Relaxed surfaces of Ag3O4 (P21/c)

Miller indices refer to the conventional cell with roughly a = 3.6 Å, b = 9.2 Å, c = 5.7 Å, beta = 106.1°. A slab's termination, or an adsorbate's site, needn't be the most stable one. Unless it was free, the lattice is the bulk crystal's, which may come from another functional.

A (111) slab (30 Ag and 40 O atoms, net moment 4.1 μB), relaxed in r2SCAN with the first 27 atoms held:
70
Lattice="7.5167 0 0 2.4891 9.5822 0 0 0 27.1367" pbc="T T F"
O 4.814 5.749 11.291
Ag 2.955 6.648 11.314
O 8.469 7.111 11.332
O 4.026 3.199 12.278
Ag 2.024 3.662 12.296
O 7.681 4.561 12.319
O 2.678 0.595 12.556
O 3.466 7.81 12.906
Ag 4.537 1.37 13.013
Ag 0 0 13.075
Ag 5.003 4.791 13.075
Ag 5.468 8.213 13.136
O 6.54 1.772 13.243
O 7.328 8.987 13.593
O 2.325 5.021 13.83
Ag 7.982 5.92 13.853
O 5.98 6.383 13.871
O 1.537 2.471 14.817
Ag 7.051 2.934 14.835
O 5.191 3.833 14.859
O 2.678 9.449 15.095
O 8.494 7.082 15.445
Ag 2.048 0.642 15.552
Ag 2.514 4.063 15.614
Ag 7.517 8.854 15.614
Ag 2.979 7.484 15.675
O 4.051 1.044 15.782
O 1.691 4.594 6.938
O 7.875 2.263 7.445
Ag 2.277 2.822 7.741
O 8.729 9.387 7.746
Ag 2.393 6.347 7.792
Ag 0.593 0.285 8.045
Ag 5.196 1.493 8.007
Ag 7.433 4.265 7.972
O 4.178 3.32 8.053
O 2.525 0.915 8.446
O 3.476 7.958 8.467
O 7.194 6.216 8.65
Ag 5.427 7.306 8.681
Ag 4.453 4.418 9.744
O 2.671 5.39 9.747
O 6.425 3.874 9.805
O 5.169 1.316 10.201
O 6.077 8.592 10.326
Ag 2.588 0.771 10.509
Ag 7.053 2.044 10.543
Ag 7.437 5.537 10.564
Ag 8.015 8.956 10.637
O 1.53 2.511 10.689
O 7.408 0.068 11.06
O 4.77 8.314 16.16
O 7.405 4.346 16.318
Ag 5.578 5.193 16.365
O 3.536 5.655 16.406
Ag 4.52 2.279 17.334
O 2.64 2.971 17.31
O 6.483 1.825 17.376
O 7.668 8.723 17.615
O 6.109 6.286 17.961
Ag 7.595 3.399 18.161
Ag 8.038 6.827 18.246
Ag 6.899 0.049 18.269
Ag 4.275 7.164 18.429
O 4.879 3.69 18.649
Ag 3.055 4.56 18.83
O 2.3 7.706 18.817
O 8.577 5.037 18.972
O 0.951 1.005 19.154
O 8.06 2.118 19.703

A (11-1) slab (24 Ag and 32 O atoms, net moment 2.3 μB), relaxed in r2SCAN:
56
Lattice="5.8611 0 0 -1.3027 9.8141 0 0 0 27.7015" pbc="T T F"
O 2.633 3.475 7.419
Ag 3.875 4.86 8.049
O 2.54 0.793 8.216
Ag 1.509 2.504 8.667
O 4.931 6.618 8.673
Ag 4.428 1.005 8.997
O 0.257 4.073 9.146
Ag 0.918 6.054 9.191
O 1.602 7.897 9.198
Ag 0.304 9.349 9.482
O 0.464 1.179 9.801
O 2.73 5.456 9.792
Ag 3.908 6.966 10.38
O 3.826 2.558 10.45
Ag 5.16 3.944 11.002
O -0.629 8.363 10.984
O 2.671 9.671 11.456
O 0.422 5.511 11.777
Ag 2.857 1.53 11.886
Ag 5.835 0.003 12.247
O 3.003 6.832 12.208
Ag 2.288 4.903 12.277
O 1.56 2.999 12.36
Ag 1.672 8.306 12.628
O 4.157 4.271 12.77
O 1.838 0.161 13.039
Ag -0.586 5.826 13.538
O 5.142 1.373 13.581
O 0.72 7.272 14.12
Ag 0.586 2.819 14.164
O 4.023 8.484 14.663
O 1.704 4.374 14.931
Ag 4.189 0.339 15.074
O 4.301 5.646 15.341
Ag 3.573 3.742 15.424
O 2.858 1.813 15.493
Ag 0.026 8.642 15.454
Ag 3.004 7.115 15.815
O 5.439 3.134 15.924
O 1.887 8.788 16.245
O 0.629 0.281 16.718
Ag 0.701 4.701 16.699
Ag 1.953 1.679 17.322
O 2.035 6.087 17.251
O 3.131 3.189 17.91
O -0.464 7.466 17.901
Ag 4.254 9.11 18.22
O 4.259 0.747 18.503
Ag 4.943 2.59 18.51
O -0.257 4.571 18.556
Ag 1.433 7.64 18.704
O 0.93 2.027 19.029
Ag 4.352 6.141 19.034
O 3.321 7.852 19.485
Ag 1.986 3.785 19.652
O 3.228 5.17 20.283

A (11-2) slab (30 Ag and 40 O atoms, net moment 3 μB), relaxed in r2SCAN with the first 28 atoms held:
70
Lattice="7.9243 0 0 -2.6258 9.5457 0 0 0 26.4203" pbc="T T F"
Ag 0 8.888 11.24
O 1.98 9.348 11.182
O -1.98 8.428 11.297
Ag 7.469 0.473 12.035
O -1.004 5.731 11.967
O 0.644 3.419 12.166
Ag 1.745 5.164 12.335
O 2.959 6.798 12.257
Ag 6.588 3.786 12.449
O 2.293 0.775 12.64
Ag 3.507 2.409 12.562
O 4.608 4.154 12.731
O 6.255 1.842 12.93
Ag 5.707 7.1 12.862
O 4.606 8.691 13.6
O 0.646 7.77 13.715
Ag 2.626 8.23 13.657
O 1.622 5.073 14.385
Ag -0.456 9.361 14.453
O 3.269 2.761 14.584
O 5.584 6.14 14.675
Ag 4.371 4.506 14.753
Ag 1.289 3.129 14.866
Ag 6.132 1.751 14.98
O 4.919 0.117 15.057
O -0.691 3.496 15.149
O 0.957 1.184 15.348
Ag 0.409 6.442 15.28
O 5.443 8.27 7.191
Ag 4.358 6.404 7.443
O 3.214 4.621 7.51
Ag 1.323 5.406 7.748
O 4.604 1.977 7.838
Ag 2.635 2.531 7.806
Ag 6.486 2.907 7.946
O -0.661 6.044 7.937
O 0.672 3.13 8.133
Ag -0.673 8.056 8.113
O 1.802 0.522 8.393
Ag 7.723 0.146 8.625
O 3.187 9.022 8.819
Ag 4.66 0.999 9.56
O 4.261 6.403 9.637
O 5.936 4.2 9.762
O 0.387 7.501 9.846
Ag -0.914 5.876 9.948
Ag 3.963 4.456 10.048
O 7.507 1.456 10.207
Ag 0.769 3.108 10.16
O 1.943 4.806 10.308
O 3.604 2.464 10.505
Ag 3.066 7.76 10.456
O -0.614 8.018 16.017
O 3.381 7.285 16.243
Ag 5.346 7.545 16.191
O 4.081 4.447 16.772
Ag 2.198 8.782 16.911
O 5.844 2.091 16.976
O 0.21 5.493 17.039
Ag -0.979 3.891 17.136
Ag 3.852 2.46 17.223
Ag 1.061 0.978 17.512
O 1.923 2.805 17.52
Ag 2.48 5.697 17.47
O 3.522 0.544 17.673
O -2.36 8.653 17.852
Ag -0.392 7.849 18.34
O 1.692 7.488 18.36
O 6.507 4.328 19.154
O -1.126 5.451 19.596

A (110) slab (24 Ag and 32 O atoms, net moment 3.4 μB), relaxed in r2SCAN with the first 24 atoms held:
56
Lattice="5.6793 0 0 0.975 9.8521 0 0 0 27.2433" pbc="T T F"
O 3.688 0.337 11.244
O 0.848 1.371 11.636
Ag 4.705 4.635 11.63
Ag 2.839 9.472 11.863
O 3.617 7.561 12.029
Ag 1.865 3.065 12.103
O 1.087 8.422 12.177
Ag 1.866 6.51 12.342
Ag 4.703 1.496 12.575
O 2.881 4.76 12.569
O 5.721 5.794 12.962
O 2.952 2.074 13.506
Ag 4.704 7.371 13.737
O 5.482 2.816 13.968
O 3.688 8.949 14.512
O 5.552 0.13 14.905
Ag 3.73 3.394 14.898
Ag 1.864 8.232 15.132
O 2.642 6.32 15.297
Ag 0.89 1.825 15.371
O 5.792 7.182 15.445
Ag 0.891 5.27 15.61
Ag 3.728 0.255 15.844
O 1.906 3.519 15.838
Ag 6.508 9.85 7.389
O 1.717 5.248 7.495
O 4.469 1.834 7.945
O 1.729 2.564 8.384
Ag 5.719 5.744 8.423
Ag 2.834 0.893 8.629
O 4.71 8.858 8.679
Ag 2.78 4.285 8.811
O 2.221 9.607 9.03
Ag 2.97 7.753 9.094
O 3.835 5.941 9.247
Ag 5.602 2.787 9.305
O 1.136 7.12 9.674
O 3.887 3.312 10.24
Ag 5.742 8.65 10.451
O 0.779 4.051 10.692
O 4.741 4.556 16.217
O 1.983 0.826 16.763
Ag 3.68 6.099 17.021
O 4.559 1.587 17.18
O 2.631 7.653 17.752
Ag 2.85 2.173 18.109
O 5.638 8.792 18.225
O 1.527 5.12 18.288
Ag 0.829 6.964 18.337
Ag 5.684 0.631 18.615
O 4.766 5.965 18.709
Ag 5.594 4.056 18.778
O 1.008 2.376 18.996
Ag 3.74 8.986 19.033
O 3.907 3.211 19.377
O 2.086 9.58 19.926

A (001) slab (12 Ag and 16 O atoms, net moment 0.4 μB), relaxed in r2SCAN with the first 11 atoms held:
28
Lattice="3.6294 0 0 0 9.211 0 0 0 25.0737" pbc="T T F"
O 3.197 1.75 10.87
O 1.556 4.177 11.176
O 1.311 8.782 11.43
O 3.299 6.355 11.735
Ag 1.904 1.3 12.403
Ag 2.867 4.605 12.671
Ag 0.2 7.911 12.938
O 2.434 2.856 13.606
O 0.793 0.429 13.911
O 0.548 5.034 14.165
O 2.536 7.461 14.471
Ag 0.048 4.984 7.327
Ag 2.151 7.3 7.661
O 2.981 1.979 8.056
O 2.576 0.722 8.307
O 1.854 4.765 8.48
O 0.358 7.494 8.899
Ag 2.375 3.119 9.62
Ag 0.059 0.039 9.876
Ag 0.928 5.89 10.145
Ag 1.175 3.372 15.14
Ag 2.026 9.204 15.477
Ag 3.405 6.1 15.739
O 1.454 1.751 16.361
O 0.592 4.493 16.766
O 3.15 8.52 17.029
O 2.787 7.274 17.264
Ag 2.948 2.888 17.408

A (100) slab (18 Ag and 24 O atoms, net moment 1.2 μB), relaxed in r2SCAN:
42
Lattice="5.6793 0 0 0 9.211 0 0 0 24.8879" pbc="T T F"
O 4.062 2.14 7.299
O 1.276 2.469 7.309
Ag 2.503 4.23 7.331
Ag 2.556 1.247 8.242
Ag 5.386 3.25 8.254
O 3.888 4.342 8.977
O 0.795 4.967 8.984
O 3.584 8.815 9.043
O 1.027 0.346 9.113
Ag 4.787 5.932 9.725
Ag 1.908 7.947 9.774
O 2.931 6.377 10.537
O 0.098 7.483 10.564
Ag 4.722 0.05 10.657
Ag 1.886 4.622 10.674
O 3.695 1.787 10.861
O 0.857 2.896 10.87
Ag 1.876 1.339 11.694
Ag 4.713 3.338 11.716
O 0.116 0.469 12.323
O 2.946 4.221 12.352
O 2.648 8.827 12.536
O 5.478 5.075 12.565
Ag 3.719 5.944 13.194
Ag 0.881 7.943 13.172
O 1.899 6.392 14.027
O 4.737 7.501 14.018
Ag 3.708 0.016 14.214
Ag 0.872 4.655 14.231
O 5.496 2.877 14.324
O 2.663 1.772 14.351
Ag 3.686 3.341 15.114
Ag 0.807 1.327 15.163
O 2.01 4.209 15.845
O 4.567 4.952 15.775
O 4.799 0.362 15.904
O 1.706 8.948 15.911
Ag 3.038 5.853 16.646
Ag 0.208 7.855 16.634
O 1.532 6.746 17.589
O 4.318 7.075 17.579
Ag 3.091 8.836 17.557

A (010) slab (12 Ag and 16 O atoms, net moment 0.5 μB), relaxed in r2SCAN with the first 14 atoms held:
28
Lattice="3.6294 0 0 -1.5257 5.4705 0 0 0 31.9513" pbc="T T F"
O 0.793 3.976 11.805
Ag 0 0 12.234
O 1.311 1.494 12.663
Ag 0.2 3.003 13.534
O -1.093 4.535 13.984
O -0.331 1.8 15.09
Ag 0.962 0.267 15.54
O 0.548 4.23 16.411
Ag -0.763 2.735 16.84
O 1.556 1.241 17.269
Ag 1.141 5.203 18.14
O 2.434 3.67 18.59
O 3.197 0.935 19.695
Ag 1.904 2.468 20.146
O 0.939 3.924 7.419
Ag -0.435 2.585 7.88
O 1.747 1.241 8.119
Ag 1.242 5.168 8.908
O 2.55 3.762 9.567
O 3.188 0.966 10.486
Ag 1.905 2.487 10.971
O 0.784 3.972 21.024
Ag -1.482 5.433 21.447
O 1.349 1.487 21.846
Ag 0.236 2.986 22.751
O -0.955 4.566 23.27
Ag 1.946 0.588 24.077
O 0.003 1.753 24.308

A (10-1) slab (24 Ag and 32 O atoms, net moment 5.4 μB), relaxed in r2SCAN:
56
Lattice="5.8611 0 0 0 9.211 0 0 0 28.1659" pbc="T T F"
O 1.652 2.863 7.469
Ag 2.842 1.297 7.589
O 3.883 8.668 7.596
Ag 5.744 9.015 8.302
O 5.08 1.901 8.865
Ag 0.554 3.393 8.972
O 1.734 0.175 9.052
O 1.688 5.118 9.184
Ag 2.946 7.81 9.15
O 4.28 6.37 9.258
Ag 3.535 4.664 9.864
O 5.38 4.206 10.541
Ag 4.176 1.378 10.643
O 2.816 2.884 10.572
Ag 0.661 5.893 10.747
O 5.287 8.849 10.844
O 2.003 7.387 10.914
Ag 1.297 0.017 11.549
O 3.174 0.447 12.197
O 0.588 1.776 12.285
Ag 1.9 3.322 12.355
Ag 4.288 7.928 12.404
O 5.602 6.364 12.494
O 3.021 5.032 12.565
Ag 4.885 4.611 13.248
O 0.893 4.188 13.933
Ag 5.477 1.316 14.039
O 4.168 2.869 13.996
Ag 2.013 5.922 14.127
O 3.322 7.474 14.17
O 0.736 8.794 14.233
Ag 2.605 0.005 14.918
O 4.469 0.426 15.601
O 1.888 1.759 15.672
Ag 3.202 3.322 15.762
Ag 5.59 7.928 15.811
O 1.041 6.381 15.881
O 4.316 5.053 15.969
Ag 0.332 4.622 16.617
O 5.487 2.781 17.252
O 2.203 4.243 17.322
Ag 0.968 1.287 17.419
Ag 3.314 5.983 17.523
O 4.674 7.49 17.594
O 2.11 8.812 17.625
Ag 3.955 0.058 18.302
O 3.21 1.765 18.908
O 5.802 0.513 18.982
Ag 4.544 3.205 19.016
O 5.756 4.78 19.114
Ag 1.075 7.999 19.194
O 2.41 6.506 19.301
Ag 1.745 4.409 19.864
O 3.607 4.063 20.57
Ag 4.648 5.902 20.577
O 5.838 7.469 20.697

A (031) slab (24 Ag and 32 O atoms, net moment 0.4 μB), relaxed in r2SCAN with the first 23 atoms held:
56
Lattice="3.6294 0 0 -0.9476 18.8198 0 0 0 24.7352" pbc="T T F"
Ag 0.778 16.032 10.497
Ag 0 0 10.571
Ag 1.904 2.788 10.646
Ag 1.341 9.41 10.571
O 2.652 10.923 10.929
Ag 1.54 12.664 10.907
O 0.247 14.221 11.265
O -0.515 17.148 11.64
O 1.311 1.093 11.677
O 0.793 3.677 12.143
O 1.672 6.442 12.18
O 0.909 9.369 12.555
Ag -0.384 10.926 12.912
O 2.134 12.667 12.891
Ag 0.2 1.982 13.174
Ag 2.104 4.771 13.249
Ag -0.185 14.18 13.249
Ag 0.378 7.559 13.323
O 1.126 15.694 13.606
Ag 0.015 17.435 13.585
O 3.299 0.172 13.942
O 2.536 3.099 14.317
O -0.215 5.864 14.354
O -0.58 18.773 7.07
O 1.601 2.918 7.574
Ag 2.47 16.988 7.812
Ag 3.414 4.025 8.031
Ag 1.803 0.899 8.078
O 0.684 6.019 8.263
Ag 2.806 7.589 8.255
Ag -0.234 10.883 8.519
O 1.768 9.444 8.57
Ag -0.413 13.879 8.643
O 1.645 15.251 8.711
O 1.183 12.47 8.873
O 3.138 1.665 9.47
O 1.277 17.814 9.496
O 2.427 4.569 9.905
Ag 1.177 6.125 10.228
O 0.12 7.85 10.295
O 2.852 8.474 14.74
O 0.198 11.232 14.815
O -0.621 14.134 15.228
Ag 1.772 15.786 15.649
O 0.492 17.52 15.555
Ag 2.356 0.672 15.805
Ag 2.241 6.785 15.787
Ag 0.218 3.871 15.864
Ag 0.586 9.512 15.862
Ag 2.42 12.298 15.943
O 0.539 1.793 16.208
O 1.917 4.929 16.489
O 0.962 7.821 16.838
O 1.951 10.554 16.822
O 1.307 13.348 17.484
O 1.478 14.578 17.634

A (101) slab (24 Ag and 32 O atoms, net moment 2.3 μB), relaxed in r2SCAN with the first 21 atoms held:
56
Lattice="7.5167 0 0 0 9.211 0 0 0 24.7443" pbc="T T F"
Ag 2.514 4.605 10.504
O 3.491 6.355 10.831
Ag 5.493 5.905 10.941
O 0.189 0.429 11.162
O 7.353 5.034 11.166
Ag 2.048 1.3 11.388
O 4.051 1.75 11.498
Ag 5.028 0 11.825
O 6.005 7.461 12.151
Ag 0.49 7.911 12.262
O 2.702 4.177 12.483
O 2.35 8.782 12.487
Ag 4.562 3.306 12.708
O 6.565 2.856 12.819
Ag 0.025 4.605 13.145
O 1.002 6.355 13.472
Ag 3.004 5.905 13.582
O 5.216 0.429 13.803
O 4.864 5.034 13.808
Ag 7.076 1.3 14.029
O 1.562 1.75 14.139
O 0.119 4.298 7.229
Ag 5.644 3.725 7.437
O 6.902 8.322 7.392
O 3.896 2.594 7.464
Ag 1.942 3.238 7.522
O 6.499 7.098 7.664
Ag 0.595 5.996 8.204
O 2.355 5.075 8.586
O 2.6 0.416 8.691
Ag 4.436 1.181 8.741
O 6.429 1.738 8.845
Ag 7.422 9.158 9.184
O 1.045 7.466 9.518
O 5.267 4.284 9.744
Ag 2.987 7.938 9.658
O 4.851 8.724 9.86
Ag 7.006 3.315 10.081
O 1.504 2.859 10.191
Ag 2.562 0.023 14.456
O 3.608 7.461 14.775
Ag 5.596 7.895 14.871
O 7.457 8.743 14.995
O 0.079 4.172 15.127
Ag 1.975 3.367 15.421
O 3.904 2.856 15.74
Ag 4.927 4.608 15.923
O 5.907 6.401 16.235
Ag 0.291 5.788 16.357
O 2.772 0.213 16.467
O 2.216 5.175 16.459
Ag 4.612 1.068 16.617
Ag 2.626 7.294 16.709
O 6.519 1.569 16.843
Ag 7.437 9.055 17.157
O 0.742 7.237 17.666

A (101) slab (24 Ag and 32 O atoms, net moment 1.7 μB), relaxed in r2SCAN:
56
Lattice="7.5167 0 0 0 9.211 0 0 0 24.9613" pbc="T T F"
O 4.146 2.397 7.095
O 6.752 7.229 7.193
O 6.884 8.491 7.299
Ag 4.677 4.383 7.748
Ag 0.72 5.932 8.044
Ag 2.347 2.555 8.233
O 2.797 0.479 8.425
O 2.31 4.673 8.387
Ag 4.714 1.125 8.513
O 6.595 1.803 8.749
Ag 0.035 0.016 9.207
O 1.114 7.542 9.417
Ag 3.045 8.051 9.629
O 5.198 4.365 9.815
O 4.963 8.782 9.827
Ag 6.965 3.378 10.038
O 1.426 2.856 10.176
Ag 2.479 4.646 10.452
O 3.518 6.401 10.72
Ag 5.513 5.99 10.941
O 0.207 0.483 11.227
O 7.349 5.095 11.168
Ag 2.056 1.339 11.43
O 4.063 1.801 11.466
Ag 5.058 0.071 11.807
O 6.016 7.533 12.166
Ag 0.51 7.959 12.283
O 2.681 4.212 12.441
O 2.372 8.818 12.52
Ag 4.543 3.354 12.679
O 6.553 2.927 12.795
Ag 7.511 4.677 13.154
Ag 2.996 5.944 13.531
O 0.989 6.407 13.495
O 4.845 5.089 13.734
O 5.22 0.49 13.794
Ag 7.057 1.384 14.02
O 1.535 1.796 14.242
Ag 2.574 0.041 14.509
O 3.627 7.462 14.785
Ag 5.604 7.983 14.923
O 0.089 4.176 15.135
O 7.372 8.971 15.146
Ag 2.007 3.446 15.333
O 3.939 2.937 15.545
Ag 5.018 4.621 15.755
O 5.974 6.409 16.212
Ag 0.338 5.73 16.449
O 2.255 5.084 16.536
O 2.743 0.067 16.574
Ag 2.705 7.161 16.729
Ag 4.332 1.327 16.917
Ag 0.376 8.988 17.213
O 5.685 3.886 17.662
O 5.817 2.623 17.769
O 0.906 7.003 17.867
